Relaxed point defects in Zn3Sn2O7 (Cmc21)

Each is one defect in a periodic cell, named by the atoms that it adds and removes. Nearby atoms may have rearranged, and its site needn't be the most stable one. Unless it was free, the lattice is the bulk crystal's, which may come from another functional.

One O vacancy (O55Sn16Zn24, charge +2), loosely relaxed in r2SCAN:
95
Lattice="0 -10.6542 0 9.3925 2.6635 -5.3122 9.3925 -2.6635 5.3122" pbc="T T T"
O 9.453 -3.242 -4.708
O 9.373 2.059 -4.677
O 7.921 -0.427 -4.279
O 8.37 -5.662 -4.168
O 10.679 -0.365 -4.189
O 6.796 -8.362 -3.489
O 11.929 -3.107 -3.454
O 6.968 -3.185 -3.432
O 11.836 -8.521 -3.308
O 13.139 -6.069 -3.074
O 5.615 -5.971 -3.062
O 5.522 -0.738 -3.045
O 13.213 -0.697 -3.003
Zn 9.318 -3.98 -2.7
Zn 9.435 1.282 -2.688
Sn 7.511 -6.67 -2.552
Sn 7.442 -1.363 -2.536
Sn 11.305 -1.351 -2.512
Zn 13.197 -4.177 -2.357
Zn 5.615 1.153 -2.366
Zn 13.257 -9.5 -2.267
Sn 11.392 -6.81 -2.305
Zn 5.593 -4.096 -2.308
O 9.446 -7.399 -1.998
O 9.37 -2.044 -2.017
O 10.859 -4.917 -1.756
O 7.916 0.473 -1.682
O 8.078 -4.976 -1.514
O 10.704 0.338 -1.447
O 6.742 -2.288 -0.855
O 6.919 -7.512 -0.788
O 16.232 -4.917 -0.785
O 2.583 -4.674 -0.772
O 16.379 -10.101 -0.733
O 11.864 -2.202 -0.741
O 2.343 -10.078 -0.555
O 12.08 -7.617 -0.628
O 5.517 -9.921 -0.388
O 14.995 -7.323 -0.37
O 3.844 -7.226 -0.371
O 13.25 -4.62 -0.378
O 14.917 -1.919 -0.375
O 13.236 -10.019 -0.281
O 5.536 -4.649 -0.348
O 3.837 -1.864 -0.348
Zn 9.252 -6.677 -0.001
Sn 2.002 -6.392 0.032
Zn 9.461 -1.331 -0.014
Sn 7.455 -9.305 0.112
Sn 16.916 -6.659 0.095
Sn 7.437 -3.969 0.138
Sn 11.325 -3.996 0.113
Sn 16.836 -1.293 0.126
Sn 11.335 -9.341 0.23
Sn 1.908 -1.313 0.161
Zn 14.931 -9.214 0.302
Zn 3.885 -9.126 0.278
Zn 5.594 -6.532 0.341
Zn 14.964 -3.818 0.287
Zn 3.947 -3.737 0.336
Zn 5.579 -1.142 0.303
Zn 13.388 -6.467 0.354
Zn 13.225 -1.261 0.391
O 9.379 -8.623 0.648
O 9.396 -3.31 0.6
O 7.892 -0.503 0.928
O 10.775 -5.783 0.973
O 7.989 -5.706 1.134
O 10.667 -11.001 1.264
O 6.752 -8.404 1.81
O 6.826 -3.128 1.895
O 11.978 -3.088 1.866
O 11.794 -8.562 2.086
O 5.498 -11.36 2.304
O 5.499 -6.054 2.32
O 13.266 -6.059 2.287
O 13.24 -11.371 2.376
Zn 9.332 -4.022 2.598
Sn 7.434 -11.999 2.734
Zn 9.519 -9.34 2.662
Sn 11.319 -6.63 2.749
Sn 7.426 -6.703 2.805
Sn 11.342 -12.046 2.864
Zn 13.377 -9.47 2.943
Zn 5.56 -9.474 2.962
Zn 5.509 -4.178 2.961
Zn 13.241 -4.169 2.966
O 9.375 -2.068 3.189
O 9.406 -7.359 3.294
O 7.987 -10.195 3.611
O 10.811 -4.842 3.67
O 8.019 -4.946 3.757
O 10.62 -10.426 4.092
Zn 9.332 -12.029 5.108
Zn 9.327 -6.592 5.254

One Zn vacancy (O56Sn16Zn23, charge -2), loosely relaxed in r2SCAN:
95
Lattice="0 -10.6542 0 9.3925 2.6635 -5.3122 9.3925 -2.6635 5.3122" pbc="T T T"
O 9.398 -3.306 -4.663
O 9.395 1.876 -4.568
O 10.925 -5.76 -4.263
O 7.93 -0.49 -4.294
O 10.859 -0.492 -4.299
O 7.929 -5.729 -4.225
O 11.98 -3.084 -3.45
O 6.808 -8.426 -3.432
O 11.982 -8.428 -3.438
O 6.816 -3.086 -3.441
O 5.489 -6.036 -2.954
O 5.514 -0.688 -2.97
O 13.272 -0.689 -2.97
O 13.31 -6.04 -2.946
Zn 9.383 -4.011 -2.689
Zn 9.394 -9.278 -2.648
Sn 7.452 -6.664 -2.544
Sn 11.342 -6.664 -2.546
Sn 7.433 -1.342 -2.513
Sn 11.352 -1.346 -2.518
Zn 5.512 -9.451 -2.305
Zn 13.274 -9.452 -2.308
Zn 5.534 -4.14 -2.321
Zn 13.253 -4.144 -2.326
O 9.398 -7.328 -1.988
O 9.393 -2.017 -2.03
O 7.985 -4.886 -1.586
O 10.803 -4.88 -1.607
O 7.993 0.442 -1.611
O 10.795 0.44 -1.615
O 6.877 -7.532 -0.785
O 11.92 -7.536 -0.791
O 2.572 -4.936 -0.811
O 16.218 -4.937 -0.804
O 6.832 -2.207 -0.777
O 11.954 -2.21 -0.784
O 2.637 0.379 -0.84
O 16.166 0.397 -0.817
O 13.259 -9.95 -0.333
O 5.524 -9.944 -0.328
O 3.886 -7.304 -0.325
O 14.909 -7.309 -0.312
O 5.517 -4.623 -0.331
O 13.269 -4.624 -0.335
O 3.847 -1.971 -0.303
O 14.941 -1.967 -0.305
Zn 9.39 -6.663 -0.028
Zn 0.001 -4.021 0.001
Zn 9.394 -1.356 0
Sn 7.44 -9.303 0.135
Sn 11.347 -9.302 0.131
Sn 7.43 -3.968 0.139
Sn 11.355 -3.971 0.129
Sn 1.902 -1.281 0.149
Sn 1.942 -6.689 0.15
Sn 16.851 -6.691 0.156
Sn 16.886 -1.278 0.153
Zn 5.563 -6.522 0.342
Zn 13.226 -6.522 0.342
Zn 3.799 -9.185 0.376
Zn 14.97 -9.192 0.376
Zn 3.8 -3.861 0.354
Zn 14.984 -3.859 0.354
Zn 5.543 -1.186 0.369
Zn 13.238 -1.192 0.367
O 9.394 -3.317 0.549
O 9.395 -8.625 0.645
O 7.991 -11.074 1.048
O 10.8 -11.074 1.042
O 8.015 -5.734 1.077
O 10.776 -5.738 1.066
O 6.82 -8.374 1.831
O 11.976 -8.372 1.825
O 6.846 -3.089 1.865
O 11.94 -3.086 1.851
O 5.57 -11.353 2.33
O 13.219 -11.352 2.326
O 5.539 -5.989 2.326
O 13.251 -5.984 2.326
Zn 9.394 -9.295 2.635
Zn 9.393 -4.027 2.573
Sn 7.508 -12.006 2.84
Sn 11.279 -12.005 2.834
Sn 7.439 -6.663 2.811
Sn 11.351 -6.662 2.804
Zn 5.623 -9.467 3.022
Zn 13.172 -9.465 3.014
Zn 5.579 -4.094 3.044
Zn 13.201 -4.084 3.045
O 9.394 -2.107 3.079
O 9.396 -7.34 3.304
O 7.93 -10.151 3.643
O 10.86 -10.15 3.638
O 7.995 -4.891 3.714
O 10.795 -4.891 3.707

One Zn vacancy (O56Sn16Zn23, charge -1, atomic moments summing to 0.9 μB), loosely relaxed in r2SCAN:
95
Lattice="0 -10.6542 0 9.3925 2.6635 -5.3122 9.3925 -2.6635 5.3122" pbc="T T T"
O 9.402 -3.315 -4.647
O 9.396 1.88 -4.562
O 10.91 -5.78 -4.275
O 7.93 -0.489 -4.292
O 10.859 -0.494 -4.299
O 7.971 -5.746 -4.232
O 11.964 -3.098 -3.452
O 6.811 -8.417 -3.434
O 11.98 -8.418 -3.441
O 6.835 -3.104 -3.439
O 5.517 -6.031 -2.98
O 13.281 -6.035 -2.972
O 5.513 -0.692 -2.976
O 13.272 -0.692 -2.977
Zn 9.391 -9.298 -2.65
Zn 9.379 -3.955 -2.641
Sn 7.459 -6.684 -2.512
Sn 11.335 -6.691 -2.506
Sn 7.428 -1.339 -2.513
Sn 11.355 -1.34 -2.518
Zn 5.514 -9.455 -2.311
Zn 13.271 -9.456 -2.315
Zn 5.539 -4.132 -2.314
Zn 13.246 -4.133 -2.319
O 9.399 -7.34 -1.979
O 9.392 -1.998 -2.02
O 7.987 -4.894 -1.595
O 10.804 -4.888 -1.624
O 7.981 0.446 -1.607
O 10.8 0.445 -1.613
O 16.179 -10.246 -0.811
O 6.863 -7.535 -0.77
O 11.939 -7.542 -0.772
O 2.587 -4.922 -0.818
O 16.21 -4.927 -0.805
O 6.831 -2.213 -0.781
O 11.956 -2.219 -0.791
O 2.623 0.388 -0.836
O 13.259 -9.954 -0.336
O 5.515 -9.941 -0.327
O 3.871 -7.308 -0.326
O 14.925 -7.311 -0.315
O 5.52 -4.632 -0.339
O 13.268 -4.633 -0.344
O 3.846 -1.962 -0.306
O 14.942 -1.959 -0.307
Zn 9.385 -6.67 -0.01
Zn -0.002 -4.01 0
Zn 9.391 -1.359 0.009
Sn 7.437 -9.307 0.143
Sn 11.347 -9.308 0.138
Sn 16.858 -6.662 0.142
Sn 1.94 -6.648 0.129
Sn 7.428 -3.972 0.14
Sn 11.356 -3.976 0.128
Sn 1.9 -1.286 0.146
Sn 16.889 -1.28 0.151
Zn 3.814 -3.847 0.348
Zn 14.973 -3.846 0.347
Zn 3.789 -9.198 0.356
Zn 14.967 -9.203 0.354
Zn 5.551 -6.522 0.353
Zn 13.241 -6.521 0.355
Zn 5.545 -1.189 0.368
Zn 13.235 -1.198 0.366
O 9.394 -3.326 0.544
O 9.394 -8.625 0.651
O 10.799 -11.076 1.043
O 7.989 -11.073 1.051
O 8.01 -5.737 1.077
O 10.781 -5.743 1.058
O 6.808 -8.379 1.84
O 11.984 -8.38 1.833
O 11.95 -3.085 1.847
O 6.839 -3.088 1.864
O 5.567 -11.346 2.332
O 13.221 -11.346 2.328
O 5.533 -5.993 2.327
O 13.257 -5.989 2.325
Zn 9.393 -9.293 2.632
Zn 9.392 -4.025 2.573
Sn 7.509 -12.008 2.833
Sn 11.278 -12.009 2.824
Sn 7.439 -6.659 2.811
Sn 11.35 -6.657 2.8
Zn 5.618 -9.465 3.016
Zn 13.18 -9.463 3.007
Zn 5.577 -4.096 3.041
Zn 13.201 -4.089 3.042
O 9.395 -2.105 3.078
O 9.396 -7.34 3.312
O 10.855 -10.15 3.644
O 7.934 -10.15 3.649
O 7.996 -4.89 3.713
O 10.798 -4.887 3.701

One Sn vacancy (O56Sn15Zn24, charge -4), loosely relaxed in r2SCAN:
95
Lattice="0 -10.6542 0 9.3925 2.6635 -5.3122 9.3925 -2.6635 5.3122" pbc="T T T"
Zn 9.345 -6.672 -5.228
O 9.329 -3.233 -4.709
O 9.354 2.014 -4.688
O 10.681 -5.568 -4.298
O 10.688 -0.417 -4.297
O 7.937 -5.737 -4.152
O 7.888 -0.454 -4.188
O 11.93 -8.468 -3.584
O 11.965 -3.041 -3.564
O 6.776 -3.082 -3.401
O 6.749 -8.454 -3.321
O 13.236 -0.643 -3.054
O 5.526 -6.013 -2.978
O 5.53 -0.694 -2.936
Zn 9.505 -4.191 -2.803
Zn 9.611 -9.219 -2.686
Sn 11.334 -1.362 -2.575
Sn 7.395 -6.681 -2.377
Sn 7.455 -1.358 -2.441
Zn 13.083 -9.323 -2.26
Zn 12.977 -4.256 -2.278
Zn 5.524 -4.146 -2.263
Zn 5.418 -9.468 -2.186
O 9.193 -7.467 -2.023
O 9.417 -2.079 -2.046
O 10.952 0.428 -1.655
O 8.024 -4.862 -1.59
O 10.937 -4.767 -1.613
O 8.223 0.344 -1.525
Zn 10.473 -6.573 -0.963
O 12.065 -7.718 -0.853
O 12.047 -2.256 -0.885
O 2.438 -10.184 -0.764
O 16.261 -4.898 -0.768
O 2.495 -4.788 -0.825
O 16.253 -10.214 -0.703
O 6.864 -2.222 -0.685
O 6.745 -7.479 -0.617
O 3.723 -7.26 -0.456
O 14.921 -7.293 -0.352
O 3.869 -1.989 -0.41
O 5.693 -9.973 -0.338
O 13.309 -10.017 -0.295
O 5.548 -4.694 -0.307
O 13.289 -4.615 -0.272
O 14.915 -1.962 -0.316
Zn 18.648 -3.943 -0.065
Zn 9.32 -1.306 -0.055
Sn 1.873 -6.576 0.01
Sn 1.921 -1.362 0.05
Sn 7.547 -9.246 0.1
Sn 11.378 -9.354 0.168
Sn 16.804 -6.647 0.193
Sn 7.457 -4.035 0.175
Sn 11.343 -3.904 0.161
Zn 13.194 -6.531 0.282
Zn 3.868 -3.887 0.315
Sn 16.791 -1.306 0.257
Zn 14.942 -9.172 0.372
Zn 14.982 -3.861 0.367
Zn 13.198 -1.231 0.379
Zn 5.481 -1.109 0.353
O 9.484 -8.732 0.643
Zn 5.273 -6.811 0.562
O 9.41 -3.233 0.629
O 10.944 -5.806 0.893
Zn 2.968 -9.328 1.028
O 10.878 -0.557 0.951
O 8.04 -11.05 1.158
O 8.197 -5.528 1.314
O 12.013 -3.034 1.85
O 12.01 -8.422 1.858
O 7.123 -8.496 1.974
O 6.878 -3.162 1.973
O 4.265 -8.426 2.059
O 13.214 -11.35 2.331
O 13.26 -6.053 2.306
O 5.513 -11.381 2.355
O 5.533 -6.016 2.378
Zn 9.194 -9.291 2.588
Zn 9.224 -4.054 2.6
Sn 11.299 -6.681 2.699
Sn 7.427 -12.027 2.836
Sn 11.283 -11.98 2.811
Sn 7.449 -6.643 2.799
Zn 5.59 -9.452 2.942
Zn 13.224 -4.177 2.937
Zn 13.243 -9.462 2.985
Zn 5.45 -4.137 3.014
O 9.405 -7.337 3.29
O 9.362 -2.062 3.3
O 10.711 -10.151 3.556
O 10.818 -4.844 3.557
O 8.004 -10.317 3.84
O 8.072 -4.998 3.942

One Sn vacancy (O56Sn15Zn24, charge -3, atomic moments summing to 0.9 μB), loosely relaxed in r2SCAN:
95
Lattice="0 -10.6542 0 9.3925 2.6635 -5.3122 9.3925 -2.6635 5.3122" pbc="T T T"
Zn 9.349 -6.685 -5.114
O 9.36 -3.237 -4.683
O 9.416 2.008 -4.695
O 10.844 -5.684 -4.428
O 10.827 -0.494 -4.423
O 8.04 -5.651 -4.024
O 8.08 -0.312 -4
O 12.033 -2.99 -3.647
O 6.789 -8.489 -3.251
O 6.814 -3.108 -3.326
O 5.53 -0.686 -2.962
O 13.232 -0.609 -3.036
O 5.518 -6.034 -2.944
Zn 9.34 -4.083 -2.723
Zn 9.345 1.312 -2.678
Sn 11.323 -1.352 -2.598
Sn 7.415 -1.364 -2.405
Zn 13.042 -9.298 -2.268
Sn 7.392 -6.685 -2.329
Zn 12.931 -4.239 -2.332
Zn 5.378 -9.461 -2.163
Zn 5.48 -4.156 -2.237
O 9.186 -7.515 -2.066
O 9.406 -2.059 -2.05
O 10.925 0.504 -1.791
O 10.889 -4.712 -1.711
O 7.987 -4.888 -1.485
O 8.167 0.275 -1.364
Zn 10.57 -6.564 -1.218
O 12.089 -7.745 -0.964
O 2.593 -4.923 -0.964
O 12.055 -2.28 -0.944
O 2.582 0.401 -0.912
O 16.309 -10.152 -0.574
O 6.75 -7.481 -0.561
O 16.336 -4.815 -0.629
O 6.863 -2.202 -0.614
O 3.757 -7.371 -0.409
O 3.88 -2.036 -0.439
O 5.588 -9.954 -0.271
O 13.27 -10.024 -0.326
O 14.925 -7.274 -0.312
O 5.517 -4.677 -0.253
O 13.255 -4.642 -0.344
O 14.922 -1.953 -0.307
Sn 1.867 -6.604 0
Zn 18.615 -3.933 -0.042
Sn 1.946 -1.359 0.03
Zn 9.233 -1.286 -0.028
Sn 11.316 -9.335 0.101
Sn 11.3 -3.92 0.113
Sn 7.475 -9.251 0.196
Sn 16.812 -6.641 0.234
Sn 7.436 -4.019 0.245
Zn 13.136 -6.551 0.287
Zn 3.759 -3.908 0.316
Sn 16.793 -1.3 0.289
Zn 14.858 -9.163 0.4
Zn 14.88 -3.855 0.353
Zn 13.161 -1.235 0.352
Zn 5.425 -1.133 0.407
Zn 5.294 -6.619 0.48
O 9.392 -3.222 0.622
Zn 3.259 -9.277 0.665
O 9.438 -8.74 0.666
O 10.969 -5.845 0.793
O 10.867 -0.558 0.865
O 8.03 -11.023 1.263
O 8.188 -5.51 1.392
O 2.803 -11.013 1.561
O 12.045 -8.376 1.732
O 12.028 -3.017 1.762
O 4.183 -8.504 2.125
O 7.054 -8.511 2.074
O 6.897 -3.183 2.077
O 13.208 -11.33 2.302
O 13.261 -6.031 2.286
O 5.529 -11.405 2.413
O 5.511 -6.06 2.397
Zn 9.198 -9.31 2.607
Sn 11.285 -6.684 2.647
Zn 9.209 -4.062 2.64
Sn 11.267 -11.982 2.737
Sn 7.438 -12.029 2.917
Sn 7.443 -6.652 2.852
Zn 13.187 -4.158 2.927
Zn 5.535 -9.505 2.993
Zn 13.157 -9.442 2.988
Zn 5.401 -4.163 3.02
O 9.412 -7.348 3.291
O 9.39 -2.079 3.304
O 10.794 -10.122 3.472
O 10.852 -4.834 3.507
O 8.06 -10.322 3.918
O 8.108 -5.036 4.029

One interstitial O atom (O57Sn16Zn24, charge -2), loosely relaxed in r2SCAN:
97
Lattice="0 -10.6542 0 9.3925 2.6635 -5.3122 9.3925 -2.6635 5.3122" pbc="T T T"
O 9.434 -3.081 -4.911
O 9.476 2.015 -4.684
O 10.917 -0.482 -4.447
O 8.121 -0.247 -3.968
O 8.381 -5.147 -3.725
O 12.104 -8.303 -3.635
O 12.031 -3.002 -3.628
O 6.778 -3.044 -3.284
O 13.275 -5.937 -3.012
O 13.259 -0.646 -3.032
O 7.01 -8.764 -2.868
O 5.56 -6.021 -2.921
O 5.5 -0.715 -2.854
Zn 9.222 1.287 -2.67
Sn 11.339 -6.662 -2.606
Sn 11.322 -1.327 -2.613
Sn 7.48 -6.703 -2.539
Zn 9.343 -3.995 -2.534
Sn 7.431 -1.309 -2.411
Zn 13.178 -9.415 -2.33
Zn 5.422 -4.137 -2.303
Zn 13.157 -4.048 -2.317
Zn 5.337 -9.495 -2.225
O 9.446 -7.375 -2.091
O 9.415 -2.071 -2.118
O 10.947 -4.816 -1.765
O 10.878 0.526 -1.801
O 8.189 -5.115 -1.242
O 15.745 0.124 -1.161
O 8.239 0.194 -1.205
O 12.062 -7.617 -0.97
O 2.669 -4.945 -0.997
O 12.052 -2.293 -0.977
O 2.653 0.376 -0.977
O 16.28 -4.794 -0.599
O 6.94 -2.112 -0.607
O 7 -7.384 -0.53
O 3.852 -7.289 -0.376
O 3.86 -1.98 -0.379
O 13.218 -9.955 -0.342
O 5.545 -9.884 -0.25
O 14.972 -7.254 -0.286
O 5.54 -4.566 -0.33
O 13.264 -4.649 -0.341
O 14.902 -2 -0.096
Sn 11.297 -9.276 0.045
Sn 1.895 -6.58 0.029
Zn 9.204 -6.579 -0.021
Zn 18.654 -3.804 -0.045
Zn 9.234 -1.237 0.004
Zn 18.625 -9.207 0.087
Sn 11.331 -3.954 0.068
Sn 1.931 -1.285 0.059
Sn 7.447 -9.239 0.228
Sn 7.46 -3.949 0.177
Zn 3.717 -9.17 0.33
Zn 14.927 -9.184 0.277
Sn 16.878 -6.551 0.286
Zn 13.164 -6.547 0.305
Zn 5.455 -6.446 0.349
Zn 3.745 -3.862 0.314
Zn 13.133 -1.194 0.325
Sn 16.75 -1.159 0.338
Zn 5.452 -1.145 0.346
Zn 14.851 -3.865 0.471
O 9.441 -3.207 0.534
O 9.415 -8.548 0.573
O 16.823 -9.775 0.737
O 1.522 -8.47 0.852
O 10.85 -5.805 0.858
O 10.861 -0.482 0.873
O 8.151 -10.847 1.408
O 8.172 -5.525 1.401
O 12.018 -8.336 1.692
O 12.022 -2.994 1.709
O 6.989 -3.13 1.894
O 6.965 -8.475 2.103
O 5.531 -11.299 2.295
O 13.203 -11.279 2.306
O 13.216 -5.977 2.265
O 5.544 -5.955 2.364
Sn 11.266 -11.984 2.719
Zn 9.175 -9.354 2.684
Sn 11.282 -6.671 2.684
Zn 9.203 -4.039 2.655
Sn 7.396 -12.028 2.877
Sn 7.418 -6.625 2.925
Zn 5.469 -9.444 3.045
Zn 13.158 -9.388 2.956
Zn 13.101 -4.105 2.974
Zn 5.514 -4.021 3.091
O 9.384 -7.358 3.188
O 9.368 -2.081 3.27
O 10.81 -10.142 3.536
O 10.842 -4.827 3.536
O 8.099 -10.453 4.081
O 8.084 -4.996 4.065

One interstitial O atom (O57Sn16Zn24, charge -1, atomic moments summing to 0.9 μB), loosely relaxed in r2SCAN:
97
Lattice="0 -10.6542 0 9.3925 2.6635 -5.3122 9.3925 -2.6635 5.3122" pbc="T T T"
O 9.433 -3.139 -4.801
O 9.448 2.039 -4.69
O 10.91 -0.48 -4.434
O 8.138 -0.258 -3.963
O 8.357 -5.267 -3.76
O 12.077 -8.308 -3.63
O 12.048 -2.997 -3.622
O 6.855 -3.105 -3.242
O 6.979 -8.69 -2.982
O 13.263 -5.943 -3.013
O 13.272 -0.646 -3.009
O 5.559 -6.024 -2.932
O 5.517 -0.725 -2.882
Zn 9.248 1.283 -2.671
Sn 11.325 -6.657 -2.603
Zn 9.311 -3.996 -2.586
Sn 11.328 -1.331 -2.603
Sn 7.459 -6.697 -2.503
Sn 7.437 -1.324 -2.406
Zn 13.158 -9.411 -2.338
Zn 5.425 -4.136 -2.284
Zn 13.156 -4.055 -2.318
Zn 5.355 -9.5 -2.235
O 9.422 -7.382 -2.088
O 9.419 -2.066 -2.081
O 10.912 -4.812 -1.767
O 10.883 0.524 -1.79
O 8.167 -5.084 -1.261
O 8.21 0.236 -1.242
O 15.815 0.142 -1.1
O 12.048 -7.614 -0.965
O 2.66 -4.941 -0.98
O 12.047 -2.292 -0.965
O 2.639 0.379 -0.972
O 16.306 -4.785 -0.572
O 6.95 -2.102 -0.583
O 6.983 -7.396 -0.548
O 3.861 -7.289 -0.376
O 3.858 -1.98 -0.375
O 13.22 -9.958 -0.349
O 5.543 -9.885 -0.264
O 14.961 -7.231 -0.289
O 5.539 -4.567 -0.316
O 13.254 -4.644 -0.35
O 14.914 -1.993 -0.149
Zn 18.697 -9.222 0.002
Sn 1.912 -6.586 0.041
Zn 9.214 -6.571 -0.03
Zn 18.664 -3.854 -0.029
Zn 9.243 -1.245 -0.019
Sn 11.295 -9.274 0.052
Sn 11.318 -3.953 0.066
Sn 1.927 -1.29 0.058
Sn 7.442 -9.237 0.235
Sn 7.45 -3.946 0.204
Zn 3.716 -9.173 0.328
Zn 14.833 -9.124 0.331
Sn 16.866 -6.571 0.276
Zn 13.144 -6.53 0.304
Zn 3.749 -3.863 0.332
Zn 13.135 -1.199 0.322
Sn 16.788 -1.213 0.325
Zn 5.454 -6.448 0.368
Zn 14.841 -3.855 0.449
Zn 5.445 -1.142 0.355
O 16.79 -9.667 0.56
O 9.411 -8.542 0.595
O 9.427 -3.216 0.577
O 1.53 -8.468 0.857
O 10.854 -5.807 0.866
O 10.858 -0.479 0.874
O 8.159 -10.852 1.375
O 8.162 -5.542 1.389
O 12.021 -8.338 1.701
O 12.025 -2.998 1.709
O 6.952 -3.132 1.942
O 6.955 -8.473 2.101
O 5.536 -11.307 2.315
O 13.218 -11.284 2.296
O 13.228 -5.98 2.269
O 5.549 -5.969 2.374
Zn 9.224 -4.036 2.645
Sn 11.281 -11.984 2.71
Zn 9.211 -9.341 2.661
Sn 11.291 -6.667 2.695
Sn 7.416 -11.999 2.86
Sn 7.424 -6.634 2.929
Zn 5.457 -9.44 3.039
Zn 13.15 -9.398 2.967
Zn 13.108 -4.108 2.973
Zn 5.512 -4.05 3.11
O 9.392 -7.357 3.247
O 9.368 -2.063 3.282
O 10.824 -10.143 3.543
O 10.849 -4.82 3.537
O 8.108 -10.411 4.042
O 8.095 -4.993 4.043

One interstitial Zn atom (O56Sn16Zn25, charge +2), relaxed in r2SCAN:
97
Lattice="0 -10.6542 0 9.3925 2.6635 -5.3122 9.3925 -2.6635 5.3122" pbc="T T T"
O 9.482 -3.27 -4.733
O 9.445 2.002 -4.691
O 10.914 -0.54 -4.44
O 8.146 -5.624 -4.08
O 8.11 -0.373 -4.1
O 12.073 -8.337 -3.67
O 12.056 -3.007 -3.624
O 6.997 -3.16 -3.41
O 6.997 -8.535 -3.273
O 5.541 -6.173 -3.049
O 13.254 -5.996 -3.019
O 5.53 -0.729 -2.991
O 13.221 -0.67 -2.932
Sn 11.307 -6.68 -2.666
Zn 9.241 -4.033 -2.706
Zn 9.255 1.34 -2.676
Sn 11.269 -1.34 -2.558
Sn 7.45 -6.679 -2.456
Sn 7.438 -1.355 -2.475
Zn 13.171 -4.11 -2.362
Zn 5.489 -9.458 -2.314
Zn 13.115 -9.425 -2.341
O 9.415 -7.359 -2.048
O 9.371 -2.077 -2.024
O 10.847 -4.842 -1.813
O 10.824 0.5 -1.777
O 8.055 -4.999 -1.422
O 8.098 0.292 -1.421
Zn 5.069 -3.227 -1.327
O 12.01 -7.721 -1.066
O 2.703 -4.994 -0.991
O 2.707 0.276 -1.039
O 11.983 -2.29 -0.942
O 16.307 -4.855 -0.69
O 6.735 -2.291 -0.749
O 16.418 -10.149 -0.603
O 6.951 -7.489 -0.634
O 13.225 -10.048 -0.371
O 3.879 -7.366 -0.379
O 13.245 -4.651 -0.385
O 5.538 -9.932 -0.333
O 3.932 -2.022 -0.268
O 14.963 -1.958 -0.331
O 14.949 -7.276 -0.199
Zn 9.322 -6.682 -0.052
O 5.513 -4.656 -0.091
Zn 18.668 -9.38 -0.021
Sn 1.968 -6.672 0.043
Sn 11.285 -3.969 0.009
Zn 9.293 -1.322 -0.046
Sn 11.328 -9.334 0.052
Sn 16.978 -6.625 0.091
Zn 12.94 -6.519 0.106
Sn 1.953 -1.354 0.063
Sn 7.439 -9.316 0.194
Sn 7.457 -4.037 0.246
Sn 16.86 -1.349 0.204
Zn 3.753 -9.252 0.299
Zn 14.869 -9.292 0.256
Zn 14.88 -3.858 0.329
Zn 13.176 -1.282 0.306
Zn 5.479 -6.585 0.377
Zn 3.616 -4.091 0.55
Zn 5.526 -1.087 0.493
O 9.416 -8.641 0.626
O 9.387 -3.292 0.61
O 1.502 -8.537 0.803
O 10.963 -5.86 0.836
O 10.758 -11.099 0.928
O 7.89 -11.146 1.096
O 8.198 -5.68 1.252
O 12.124 -8.273 1.628
O 11.969 -2.973 1.626
Zn 14.821 -6.989 1.86
O 6.942 -8.512 2.007
O 6.935 -3.195 2.043
O 13.255 -11.339 2.256
O 5.567 -6.069 2.353
O 13.319 -5.881 2.387
O 5.537 -11.366 2.473
Zn 9.373 -9.292 2.592
Zn 9.325 -4.002 2.642
Sn 11.316 -11.979 2.7
Sn 11.353 -6.674 2.711
Sn 7.467 -6.688 2.845
Sn 7.46 -12.039 2.857
Zn 5.485 -9.45 3.017
Zn 13.137 -9.451 2.962
Zn 5.463 -4.17 2.996
Zn 13.06 -3.856 2.974
O 9.453 -7.367 3.268
O 9.433 -2.042 3.277
O 10.933 -10.117 3.5
O 10.939 -4.826 3.516
O 8.149 -10.316 3.784
O 8.163 -5.028 3.902
Zn 9.329 -6.624 5.251
